Relaxed structures from a DFT study of interstitial H in amorphous InGaZnO4

They can include metastable forms and reference structures, such as a clean host or a free molecule. Learned potentials proposed many of the starting structures, and made any amorphous part.

A periodic cell (24 Ga, 1 H, 24 In, 96 O and 24 Zn atoms, charge +1), relaxed in r2SCAN:
169
Lattice="12.9342 0 0 0 12.9342 0 0 0 12.9342" pbc="T T T"
O 1.091 1.39 0.033
O 11.56 8.525 0.124
O 0.437 11.262 0.122
O 12.045 3.216 0.202
O 1.968 4.416 0.265
In 7.732 8.736 0.301
In 10.185 11.797 0.306
O 5.34 11.239 0.427
In 10.224 4.074 0.696
O 8.232 5.248 0.818
Zn 3.835 3.786 0.863
O 10.897 6.058 0.928
O 0.967 7.002 0.906
O 8.811 2.534 0.974
Zn 7.108 3.611 1.096
O 2.68 9.545 1.162
Zn 7.069 11.442 1.307
O 10.977 0.319 1.49
O 4.605 7.505 1.542
Zn 2.186 1.32 1.608
Zn 12.159 1.877 1.592
Ga 1.583 10.976 1.571
Ga 10.813 8.83 1.807
In 4.661 9.802 1.796
O 2.758 12.402 1.769
O 9.096 8.112 1.855
Zn 12.482 6.309 2.017
In 2.524 7.607 2.024
O 6.714 9.534 2.021
Ga 8.799 6.325 2.202
O 10.503 10.602 2.23
O 7.897 12.79 2.237
O 5.631 3.945 2.301
O 3.081 2.795 2.528
In 9.38 1.305 2.71
O 10.755 2.976 2.706
O 0.455 0.933 2.779
In 5.253 5.922 2.908
Zn 11.973 12.208 2.915
O 0.481 10.843 3.035
O 5.232 0.54 3.11
O 11.862 7.961 3.083
O 0.036 4.941 3.249
O 3.073 5.867 3.172
Zn 4.939 2.447 3.31
O 7.212 6.606 3.253
Ga 3.712 12.471 3.338
In 1.896 4.145 3.58
O 9.697 5.774 3.734
Zn 7.346 8.659 3.657
O 4.149 10.72 3.669
O 2.492 8.539 3.895
Ga 6.89 12.906 3.876
O 10.428 12.866 4.142
O 7.831 1.533 4.258
In 11.321 4.195 4.283
In 0.43 9.188 4.332
In 9.647 10.859 4.37
O 7.504 11.188 4.442
Ga 0.964 1.056 4.514
O 2.757 0.407 4.697
In 10.653 7.499 4.84
O 8.953 8.797 4.814
Zn 7.914 5.634 4.905
O 0.966 2.826 4.958
O 5.291 5.917 5.048
Zn 2.448 6.682 5.019
O 5.84 8.908 4.96
Ga 3.495 9.594 5.101
O 11.52 9.713 5.196
O 5.127 2.763 5.3
O 0.623 7.29 5.309
O 12.828 0.093 5.649
O 2.757 4.738 5.684
O 5.943 12.745 5.729
Ga 6.244 10.714 5.782
O 11.061 2.832 5.891
Ga 4.588 4.47 5.917
O 11.132 5.646 5.876
O 8.136 4.073 5.997
O 1.704 10.045 6.026
In 7.175 2.165 6.105
Ga 5.63 7.49 6.133
In 10.789 0.658 6.159
In 4.202 0.874 6.219
O 3.636 7.824 6.193
O 7.409 6.787 6.425
O 4.448 10.504 6.409
O 9.99 11.486 6.476
Zn 1.051 11.88 6.547
Zn 8.441 8.425 6.821
In 1.49 3.377 6.882
Ga 9.707 3.624 6.877
In 12.734 6.403 6.935
Ga 11.104 9.958 7.025
O 10.625 8.054 7.062
O 9.011 1.805 7.154
H 3.501 7.907 7.15
O 7.275 10.035 7.251
O 2.749 12.519 7.433
O 3.308 2.391 7.526
O 5.369 4.602 7.612
Ga 1.179 9.398 7.749
O 5.888 1.635 7.86
O 12.72 10.691 7.858
Zn 8.635 11.298 7.864
O 0.672 1.809 8.01
O 0.668 4.881 7.981
Ga 3.693 11.039 7.998
O 5.515 7.684 8.075
O 0.543 7.801 8.255
Ga 4.83 3.052 8.428
O 9.88 4.725 8.4
In 6.895 6.076 8.439
Zn 10.138 6.651 8.443
O 10.994 0.487 8.494
Zn 2.224 0.974 8.711
O 8.447 7.592 8.776
O 2.666 9.72 8.782
O 10.194 10.256 8.777
Zn 6.084 0.102 9.007
Zn 9.156 1.212 9.013
O 5.183 11.353 8.958
In 6.095 9.392 9.118
O 7.991 12.599 9.105
Ga 12.325 1.581 9.275
In 11.592 11.621 9.571
Zn 0.397 4.462 9.818
O 11.803 3.191 9.946
Ga 10.104 3.942 10.107
Zn 0.039 7.548 10.09
O 4.55 3.221 10.188
O 11.043 7.36 10.233
In 9.46 8.85 10.199
O 0.033 0.085 10.26
O 8.956 2.564 10.306
O 7.08 5.214 10.273
O 7.677 9.908 10.334
O 2.957 0.718 10.409
O 1.524 3.166 10.77
O 0.702 9.163 10.934
O 4.865 9.485 10.911
In 2.782 9.184 10.968
Ga 3.168 2.407 11.086
O 0.432 5.939 11.084
In 7.878 11.797 11.096
O 5.912 12.701 11.149
Zn 5.886 4.129 11.296
O 11.057 10.752 11.452
O 9.989 5.053 11.567
O 2.924 11.197 11.605
Ga 4.761 11.245 11.597
In 1.504 12.701 11.721
O 9.275 0.146 11.827
Zn 7.947 6.032 11.801
O 3.114 7.236 11.909
O 9.095 7.705 11.95
Zn 8.518 1.899 12.073
Ga 10.754 6.81 12.121
Ga 12.521 9.84 12.21
Zn 5.455 1.218 12.322
O 6.686 2.653 12.335
O 6.488 7.399 12.292
Ga 1.681 6.075 12.408
Ga 0.775 3.163 12.468
O 4.874 5.041 12.724
Ga 4.81 6.861 12.654
O 3.825 2.063 12.785
O 8.37 10.709 12.913

A periodic cell (24 Ga, 1 H, 24 In, 96 O and 24 Zn atoms, charge +1), relaxed in HSE06:
169
Lattice="12.9342 0 0 0 12.9342 0 0 0 12.9342" pbc="T T T"
O 1.112 1.385 0.025
O 11.557 8.541 0.128
O 0.47 11.25 0.129
O 12.046 3.205 0.215
O 1.957 4.423 0.245
In 7.745 8.731 0.314
In 10.175 11.799 0.295
O 5.337 11.225 0.446
In 10.229 4.081 0.682
Zn 3.812 3.786 0.849
O 8.247 5.254 0.827
O 10.922 6.048 0.907
O 0.991 6.99 0.916
O 8.825 2.548 0.966
Zn 7.113 3.621 1.085
O 2.703 9.545 1.188
Zn 7.084 11.43 1.315
O 10.951 0.311 1.495
Zn 2.156 1.312 1.63
Zn 12.121 1.882 1.622
O 4.608 7.496 1.56
Ga 1.594 10.967 1.584
O 9.106 8.09 1.841
Ga 10.813 8.831 1.813
In 4.673 9.796 1.812
O 2.749 12.402 1.794
Zn 12.491 6.307 2.02
In 2.536 7.609 2.025
O 6.718 9.525 2.019
Ga 8.788 6.319 2.223
O 10.488 10.6 2.231
O 7.867 12.814 2.237
O 5.634 3.951 2.302
O 3.059 2.806 2.528
In 9.364 1.306 2.705
O 10.727 2.981 2.723
O 0.435 0.935 2.791
In 5.252 5.912 2.912
Zn 11.954 12.19 2.905
O 0.473 10.822 3.03
O 5.223 0.549 3.135
O 11.856 7.96 3.09
O 3.071 5.862 3.168
Zn 4.92 2.459 3.309
O 0.025 4.924 3.26
O 7.205 6.592 3.262
Ga 3.716 12.467 3.345
In 1.887 4.149 3.591
Zn 7.345 8.646 3.653
O 4.154 10.718 3.67
O 9.69 5.783 3.757
O 2.495 8.551 3.882
Ga 6.883 12.917 3.884
O 10.412 12.857 4.15
O 7.833 1.53 4.272
In 11.288 4.224 4.281
In 0.432 9.177 4.329
In 9.634 10.864 4.384
Ga 0.961 1.053 4.517
O 7.502 11.213 4.455
O 2.754 0.402 4.696
O 8.962 8.817 4.774
Zn 7.914 5.633 4.928
In 10.654 7.534 4.855
O 1.004 2.814 4.97
O 5.276 5.927 5.047
Zn 2.497 6.681 5.002
O 5.867 8.914 4.966
Ga 3.474 9.604 5.095
O 11.54 9.686 5.217
O 5.133 2.769 5.304
O 0.679 7.287 5.297
O 12.82 0.11 5.658
O 2.769 4.728 5.68
O 5.923 12.743 5.74
Ga 6.242 10.712 5.78
O 11.046 2.853 5.873
Ga 4.595 4.473 5.918
O 11.177 5.71 5.867
O 8.136 4.062 6.014
O 1.694 10.043 6.023
In 10.786 0.661 6.147
In 7.179 2.167 6.106
Ga 5.63 7.502 6.129
In 4.198 0.872 6.199
O 3.647 7.838 6.187
O 7.391 6.786 6.44
O 4.442 10.491 6.395
O 9.996 11.476 6.483
Zn 1.024 11.874 6.556
Zn 8.426 8.428 6.816
In 1.53 3.347 6.882
Ga 9.698 3.598 6.89
In 12.829 6.352 6.891
Ga 11.092 9.957 7.036
O 9.025 1.784 7.14
H 3.514 7.924 7.14
O 10.501 8.103 7.058
O 7.278 10.04 7.249
O 2.741 12.504 7.418
O 3.336 2.361 7.516
O 5.353 4.61 7.617
Ga 1.16 9.391 7.738
O 5.93 1.654 7.862
O 12.713 10.691 7.862
Zn 8.644 11.285 7.884
O 0.696 1.815 8.025
O 0.741 4.868 7.966
Ga 3.679 11.025 7.976
O 5.509 7.713 8.073
O 0.448 7.82 8.217
Ga 4.845 3.045 8.419
O 9.92 4.707 8.39
Zn 10.121 6.642 8.408
O 11.011 0.49 8.5
In 6.849 6.098 8.458
Zn 2.236 0.945 8.71
O 8.421 7.547 8.799
O 2.652 9.705 8.763
O 10.205 10.261 8.813
O 5.176 11.357 8.913
Zn 6.096 0.09 8.984
Zn 9.168 1.203 9.01
In 6.082 9.419 9.11
O 7.997 12.597 9.114
Ga 12.343 1.58 9.278
In 11.597 11.628 9.58
Zn 0.439 4.456 9.807
O 11.83 3.196 9.939
Ga 10.136 3.943 10.105
Zn 0.019 7.562 10.078
O 4.536 3.206 10.171
O 11.028 7.361 10.241
In 9.428 8.815 10.168
O 0.046 0.079 10.254
O 8.998 2.561 10.301
O 7.037 5.233 10.279
O 7.682 9.917 10.297
O 2.948 0.707 10.416
O 1.523 3.151 10.781
O 0.708 9.157 10.943
O 4.855 9.507 10.888
O 0.489 5.956 11.039
In 2.782 9.191 10.955
Ga 3.162 2.394 11.082
In 7.865 11.785 11.095
O 5.905 12.677 11.157
Zn 5.851 4.127 11.292
O 11.101 10.812 11.482
O 9.991 5.051 11.562
O 2.918 11.192 11.607
Ga 4.75 11.24 11.627
In 1.501 12.695 11.724
O 9.232 0.133 11.846
Zn 7.931 6.045 11.796
O 3.125 7.258 11.918
O 9.084 7.715 11.941
Zn 8.525 1.91 12.064
Ga 10.733 6.82 12.122
Ga 12.531 9.847 12.217
Zn 5.469 1.225 12.307
O 6.692 2.662 12.325
O 6.483 7.418 12.318
Ga 1.69 6.087 12.397
Ga 0.773 3.153 12.475
O 4.865 5.052 12.73
Ga 4.811 6.867 12.668
O 3.842 2.074 12.767
O 8.366 10.697 12.906

A periodic cell (24 Ga, 1 H, 24 In, 96 O and 24 Zn atoms, charge -1), relaxed in r2SCAN:
169
Lattice="12.9342 0 0 0 12.9342 0 0 0 12.9342" pbc="T T T"
O 8.386 10.802 0.009
O 1.097 1.377 0.076
O 0.461 11.288 0.118
O 12.051 3.227 0.222
O 11.565 8.594 0.222
In 7.716 8.822 0.183
O 5.353 11.252 0.302
In 10.2 11.855 0.27
O 1.949 4.418 0.355
In 10.217 4.087 0.648
O 8.247 5.234 0.813
O 8.812 2.54 0.938
Zn 3.826 3.793 0.87
O 0.942 6.995 0.94
O 10.885 6.074 0.959
Zn 7.099 3.631 1.09
O 2.654 9.582 1.106
Zn 7.032 11.501 1.261
O 10.982 0.362 1.483
Zn 12.172 1.918 1.643
O 4.589 7.54 1.567
Ga 1.553 10.991 1.6
Zn 2.189 1.315 1.651
In 4.628 9.869 1.702
O 9.028 8.159 1.835
Ga 10.741 8.899 1.846
O 2.756 12.392 1.865
In 2.503 7.651 2.025
O 6.671 9.574 1.952
Zn 12.458 6.345 2.071
Ga 8.819 6.349 2.158
O 7.854 12.842 2.208
O 5.631 3.988 2.315
O 10.449 10.666 2.26
O 3.084 2.809 2.557
In 9.363 1.341 2.682
O 10.743 3.007 2.697
O 0.47 0.986 2.847
Zn 11.944 12.276 2.938
In 5.243 5.962 2.962
O 0.403 10.904 3.021
O 11.789 7.995 3.098
O 5.196 0.539 3.159
O 3.081 5.934 3.229
O 7.222 6.602 3.244
Zn 4.952 2.465 3.294
O 0.047 4.957 3.289
Ga 3.707 12.431 3.438
Zn 7.378 8.671 3.509
In 1.921 4.18 3.63
O 9.725 5.803 3.69
O 4.171 10.659 3.698
O 2.251 8.692 3.783
Ga 6.9 12.928 3.863
O 10.39 12.918 4.136
O 7.825 1.574 4.209
In 11.294 4.231 4.277
In 0.3 9.246 4.331
In 9.639 10.9 4.37
O 7.483 11.18 4.398
Ga 1 1.05 4.59
O 8.983 8.811 4.705
O 2.772 0.33 4.843
Zn 7.911 5.643 4.891
In 10.641 7.484 4.861
O 1.084 2.816 5.021
Zn 2.312 6.775 5.065
Ga 3.27 9.664 5.127
O 5.411 5.961 5.161
O 6.176 8.834 5.157
O 11.435 9.777 5.212
O 5.159 2.839 5.258
O 0.459 7.318 5.323
O 12.777 0.093 5.641
O 2.759 4.836 5.705
O 6.056 12.814 5.709
Ga 6.217 10.791 5.777
O 11.11 2.842 5.868
O 8.198 4.027 5.876
O 11.043 5.616 5.93
Ga 4.574 4.502 5.951
O 3.479 8 5.986
O 1.589 10.139 6.026
In 7.232 2.172 6.09
In 10.761 0.683 6.159
In 4.325 0.99 6.204
Ga 5.228 7.589 6.16
Zn 7.908 8.551 6.358
O 4.418 10.577 6.364
O 9.958 11.509 6.481
O 7.98 6.645 6.572
Ga 9.748 3.654 6.831
Zn 0.801 11.903 6.762
In 1.514 3.45 6.949
In 12.613 6.517 7.039
O 9.075 1.811 7.127
O 10.826 8 7.091
Ga 11.039 9.925 7.059
O 7.234 10.119 7.277
O 3.376 2.542 7.449
O 5.386 4.632 7.627
Zn 9.599 6.657 7.821
Ga 1.266 9.415 7.766
O 6.076 1.776 7.866
O 12.627 10.559 7.925
Zn 8.613 11.336 7.865
O 0.555 4.918 7.983
O 5.582 7.603 7.989
H 1.704 12.154 8.045
O 4.011 12.868 7.975
O 0.778 1.856 8.096
Ga 3.914 11.023 8.092
O 0.722 7.791 8.304
Ga 4.885 3.057 8.437
O 9.752 4.752 8.355
In 6.899 5.986 8.404
O 11.015 0.491 8.482
Zn 2.294 0.762 8.592
O 2.707 9.838 8.814
O 10.114 10.265 8.788
Zn 5.926 0.054 8.917
Zn 9.127 1.226 8.996
O 8.25 7.613 8.995
O 7.918 12.634 9.071
O 5.363 11.042 9.229
Ga 12.357 1.583 9.281
In 6.291 9.129 9.258
In 11.563 11.62 9.581
Zn 0.349 4.481 9.831
O 11.759 3.211 9.873
Ga 10.073 3.999 10.057
Zn 0.107 7.558 10.098
O 4.537 3.22 10.187
In 9.525 8.771 10.19
O 12.875 0.109 10.349
O 8.944 2.597 10.277
O 7.047 5.187 10.284
O 2.847 0.761 10.418
O 11.175 7.516 10.454
O 7.735 9.841 10.561
O 1.5 3.241 10.822
O 0.737 9.177 10.987
In 2.799 9.171 10.989
O 4.888 9.27 11.04
Ga 3.127 2.427 11.057
O 0.45 5.937 11.109
In 7.866 11.831 11.051
O 5.906 12.749 11.091
Zn 5.854 4.131 11.322
Ga 4.834 11.168 11.404
O 11.076 10.777 11.477
O 2.99 11.207 11.517
O 10.005 5.071 11.555
In 1.511 12.688 11.709
O 9.283 0.181 11.765
Zn 7.975 6.04 11.761
Zn 8.489 1.924 12.031
O 3.089 7.214 11.968
O 9.101 7.687 12
Ga 10.791 6.871 12.179
Ga 12.525 9.847 12.23
Zn 5.404 1.21 12.278
O 6.509 7.349 12.344
O 6.655 2.646 12.356
Ga 0.792 3.155 12.521
Ga 1.667 6.056 12.451
O 4.851 5.056 12.74
Ga 4.804 6.885 12.671
O 3.803 2.094 12.766

A periodic cell (24 Ga, 1 H, 24 In, 96 O and 24 Zn atoms, charge -1), relaxed in HSE06:
169
Lattice="12.9342 0 0 0 12.9342 0 0 0 12.9342" pbc="T T T"
O 1.09 1.403 0.091
O 0.465 11.28 0.141
O 12.047 3.235 0.221
O 11.557 8.614 0.234
In 7.729 8.771 0.237
O 1.948 4.444 0.327
In 10.154 11.833 0.269
O 5.311 11.271 0.452
In 10.218 4.097 0.622
O 8.25 5.247 0.805
O 8.823 2.56 0.933
Zn 3.802 3.792 0.858
O 10.901 6.065 0.941
O 0.966 6.993 0.938
Zn 7.102 3.645 1.077
O 2.678 9.575 1.155
Zn 7.06 11.452 1.301
O 10.954 0.339 1.47
Zn 12.136 1.909 1.631
O 4.589 7.517 1.598
Ga 1.564 10.979 1.61
Zn 2.147 1.321 1.687
O 9.043 8.119 1.843
In 4.639 9.825 1.782
Ga 10.744 8.892 1.86
O 2.724 12.405 1.891
In 2.502 7.646 2.042
O 6.681 9.531 1.979
Zn 12.471 6.333 2.058
Ga 8.803 6.322 2.18
O 7.847 12.847 2.203
O 5.623 3.994 2.302
O 10.408 10.651 2.256
O 3.058 2.828 2.563
In 9.359 1.336 2.672
O 10.73 2.997 2.703
O 0.435 0.99 2.86
Zn 11.933 12.262 2.92
In 5.226 5.938 2.996
O 0.389 10.879 3.011
O 11.791 7.985 3.102
O 5.192 0.548 3.179
O 3.071 5.931 3.225
Zn 4.934 2.478 3.287
O 0.035 4.941 3.29
O 7.207 6.566 3.258
Ga 3.707 12.437 3.433
Zn 7.377 8.625 3.539
In 1.911 4.193 3.65
O 9.716 5.786 3.699
O 4.16 10.667 3.701
O 2.261 8.691 3.794
Ga 6.9 0.008 3.861
O 10.385 12.895 4.134
O 7.841 1.57 4.201
In 11.282 4.222 4.275
In 0.307 9.241 4.332
In 9.634 10.894 4.383
O 7.478 11.203 4.41
Ga 0.991 1.062 4.59
O 8.998 8.807 4.699
O 2.767 0.352 4.823
Zn 7.922 5.601 4.902
In 10.651 7.483 4.851
O 1.093 2.82 5.032
Zn 2.34 6.786 5.079
Ga 3.274 9.668 5.131
O 5.181 2.853 5.241
O 5.368 5.954 5.18
O 6.179 8.828 5.167
O 11.448 9.782 5.203
O 0.487 7.332 5.32
O 12.779 0.12 5.659
O 2.746 4.853 5.69
O 6.062 12.859 5.729
O 11.088 2.824 5.845
Ga 6.231 10.801 5.786
O 8.192 3.982 5.888
O 11.077 5.641 5.902
Ga 4.549 4.478 5.99
O 3.496 8.02 6.005
O 1.598 10.142 6.032
In 10.756 0.66 6.141
In 7.224 2.134 6.078
In 4.306 1.034 6.169
Ga 5.236 7.584 6.169
O 4.421 10.609 6.326
Zn 7.921 8.53 6.356
O 9.972 11.495 6.486
O 7.96 6.624 6.558
Zn 0.775 11.883 6.747
Ga 9.728 3.577 6.836
In 1.528 3.456 6.947
In 12.641 6.526 7.017
O 9.07 1.753 7.11
O 10.839 7.991 7.063
Ga 11.051 9.908 7.053
O 7.271 10.116 7.247
O 3.445 2.673 7.349
O 5.409 4.662 7.644
Zn 9.631 6.576 7.743
Ga 1.278 9.419 7.771
O 6.088 1.79 7.877
O 12.629 10.541 7.924
Zn 8.638 11.309 7.895
O 3.907 12.929 7.904
O 0.565 4.923 7.956
O 5.619 7.651 8.001
Ga 3.881 11.086 8.032
O 0.816 1.877 8.117
H 1.635 12.084 8.092
O 9.795 4.686 8.331
O 0.722 7.801 8.296
Ga 4.906 3.08 8.434
In 6.901 6.02 8.425
O 11.04 0.488 8.482
Zn 2.218 0.679 8.643
Zn 5.961 0.055 8.833
O 2.723 9.871 8.803
O 10.151 10.246 8.794
Zn 9.149 1.212 8.997
O 8.359 7.496 8.967
O 5.393 11.126 9.037
O 7.941 12.631 9.085
In 6.22 9.239 9.218
Ga 12.37 1.586 9.277
In 11.576 11.613 9.577
Zn 0.395 4.479 9.81
O 11.793 3.212 9.878
Ga 10.107 3.99 10.054
Zn 0.119 7.581 10.1
In 9.513 8.723 10.142
O 4.525 3.186 10.176
O 12.886 0.103 10.336
O 9 2.577 10.286
O 7.014 5.197 10.289
O 2.818 0.731 10.449
O 7.761 9.848 10.418
O 11.199 7.56 10.505
O 1.504 3.227 10.829
O 0.754 9.195 11.001
In 2.808 9.222 10.976
O 4.888 9.428 11
In 7.83 11.794 11.037
Ga 3.118 2.402 11.053
O 0.53 5.952 11.059
O 5.88 12.69 11.15
Zn 5.819 4.131 11.311
O 10.011 5.076 11.539
O 11.104 10.83 11.495
O 2.946 11.223 11.611
Ga 4.775 11.225 11.604
Zn 7.963 6.054 11.736
In 1.467 12.704 11.75
O 9.201 0.143 11.807
Zn 8.493 1.922 12.031
O 3.118 7.267 11.964
O 9.083 7.694 11.986
Ga 10.772 6.894 12.193
Ga 12.522 9.857 12.234
Zn 5.426 1.229 12.277
O 6.663 2.661 12.342
O 6.48 7.391 12.33
Ga 1.697 6.088 12.43
Ga 0.789 3.177 12.521
O 4.834 5.062 12.733
Ga 4.803 6.879 12.7
O 3.812 2.099 12.751
O 8.344 10.745 12.912

A periodic cell (24 Ga, 24 In, 96 O and 24 Zn atoms), relaxed in r2SCAN:
168
Lattice="12.9342 0 0 0 12.9342 0 0 0 12.9342" pbc="T T T"
O 1.094 1.391 0.08
O 0.458 11.278 0.133
O 12.074 3.251 0.231
O 1.99 4.414 0.311
O 11.568 8.598 0.27
In 7.718 8.74 0.265
In 10.208 11.825 0.309
O 5.364 11.264 0.42
In 10.228 4.075 0.641
O 8.232 5.226 0.797
Zn 3.838 3.761 0.888
O 0.953 6.973 0.938
O 8.831 2.54 0.976
O 10.859 6.075 0.992
Zn 7.112 3.609 1.129
O 2.701 9.55 1.089
Zn 7.092 11.446 1.29
O 11.016 0.341 1.49
Zn 12.193 1.909 1.627
O 4.632 7.517 1.588
Ga 1.589 10.959 1.58
Zn 2.191 1.301 1.657
In 4.656 9.827 1.774
O 2.771 12.378 1.816
O 9.041 8.11 1.9
Ga 10.735 8.891 1.882
In 2.535 7.618 2.003
O 6.708 9.546 2.001
Zn 12.464 6.308 2.055
Ga 8.835 6.281 2.171
O 7.949 12.788 2.202
O 10.457 10.656 2.285
O 5.665 3.945 2.374
O 3.087 2.806 2.555
In 9.41 1.331 2.706
O 10.789 2.979 2.709
O 0.478 0.971 2.846
Zn 12.008 12.254 2.911
In 5.271 5.925 2.958
O 0.454 10.85 3.022
O 5.25 0.52 3.087
O 3.115 5.908 3.218
O 7.246 6.572 3.248
O 11.742 7.964 3.162
Zn 4.936 2.431 3.339
O 0.046 4.946 3.28
Ga 3.737 12.445 3.375
Zn 7.461 8.633 3.541
In 1.929 4.181 3.619
O 9.707 5.675 3.702
O 4.191 10.677 3.7
O 2.311 8.678 3.752
Ga 6.921 12.918 3.814
O 7.85 1.534 4.217
O 10.459 12.921 4.154
In 11.353 4.152 4.321
In 0.324 9.099 4.262
In 9.676 10.955 4.383
O 7.503 11.22 4.436
Ga 1.016 1.104 4.583
O 2.8 0.459 4.682
O 9.113 8.883 4.729
In 10.535 7.321 4.828
Zn 7.801 5.53 4.903
O 0.988 2.884 5.008
Zn 2.422 6.717 5.062
Ga 3.321 9.624 5.105
O 5.489 5.915 5.171
O 6.282 8.821 5.159
O 5.121 2.762 5.314
O 0.57 7.224 5.261
O 11.782 10.171 5.296
O 12.823 0.257 5.745
O 2.826 4.782 5.701
O 5.994 12.843 5.741
Ga 6.25 10.802 5.793
O 10.991 2.808 5.894
O 3.581 7.955 5.94
O 8.03 3.94 5.954
Ga 4.641 4.467 5.971
O 11.083 5.591 5.963
O 1.665 10.044 6.048
In 7.128 2.014 6.102
Ga 5.329 7.575 6.149
Zn 0.358 11.465 6.084
In 10.749 0.673 6.193
In 4.191 0.917 6.265
O 4.476 10.501 6.346
Zn 7.99 8.55 6.391
O 8.069 6.636 6.486
O 9.958 11.498 6.505
In 1.517 3.465 6.934
Ga 9.593 3.535 6.858
O 10.901 8.041 6.919
In 12.69 6.53 6.99
Ga 11.082 9.93 7.061
O 8.971 1.711 7.163
O 7.275 10.126 7.284
O 3.326 2.505 7.546
O 2.982 12.625 7.47
O 5.43 4.602 7.659
Zn 9.737 6.546 7.68
Ga 1.266 9.448 7.821
O 5.88 1.632 7.92
O 12.704 10.647 7.919
Zn 8.667 11.298 7.934
O 0.606 4.948 7.981
O 5.71 7.641 7.978
Ga 3.764 11.074 7.967
O 0.694 1.913 8.081
O 9.698 4.661 8.342
O 0.678 7.827 8.304
In 7.001 5.994 8.416
O 10.997 0.492 8.52
Ga 4.848 3.066 8.482
Zn 2.197 0.933 8.675
O 10.204 10.218 8.787
O 8.499 7.439 8.909
O 2.703 9.857 8.856
Zn 6.089 0.088 9.037
O 5.265 11.299 8.963
Zn 9.167 1.219 9.061
In 6.152 9.351 9.137
O 8.01 12.604 9.15
Ga 12.32 1.607 9.293
In 11.613 11.615 9.586
Zn 0.387 4.455 9.813
O 11.761 3.231 9.92
Ga 10.065 4.005 10.073
Zn 0.136 7.547 10.112
O 4.543 3.238 10.237
In 9.518 8.711 10.154
O 0.025 0.114 10.283
O 8.959 2.586 10.332
O 7.059 5.177 10.298
O 2.932 0.722 10.405
O 7.746 9.845 10.351
O 11.224 7.563 10.536
O 1.512 3.167 10.799
O 4.904 9.476 10.93
O 0.759 9.171 11.014
In 2.816 9.216 11.027
Ga 3.156 2.394 11.09
O 0.529 5.918 11.071
In 7.913 11.75 11.1
O 5.945 12.703 11.152
Zn 5.888 4.12 11.35
O 11.101 10.807 11.489
O 10.018 5.085 11.566
O 2.967 11.232 11.641
Ga 4.794 11.255 11.578
In 1.507 12.709 11.732
O 9.262 0.15 11.844
Zn 7.981 6.034 11.757
O 3.136 7.242 11.983
O 9.088 7.69 12.009
Zn 8.501 1.898 12.08
Ga 10.781 6.888 12.214
Ga 12.522 9.838 12.24
Zn 5.444 1.193 12.345
O 6.482 7.386 12.285
O 6.672 2.63 12.387
Ga 1.705 6.063 12.434
Ga 0.801 3.167 12.5
Ga 4.827 6.845 12.702
O 3.816 2.046 12.797
O 4.896 5.027 12.8
O 8.403 10.701 12.928
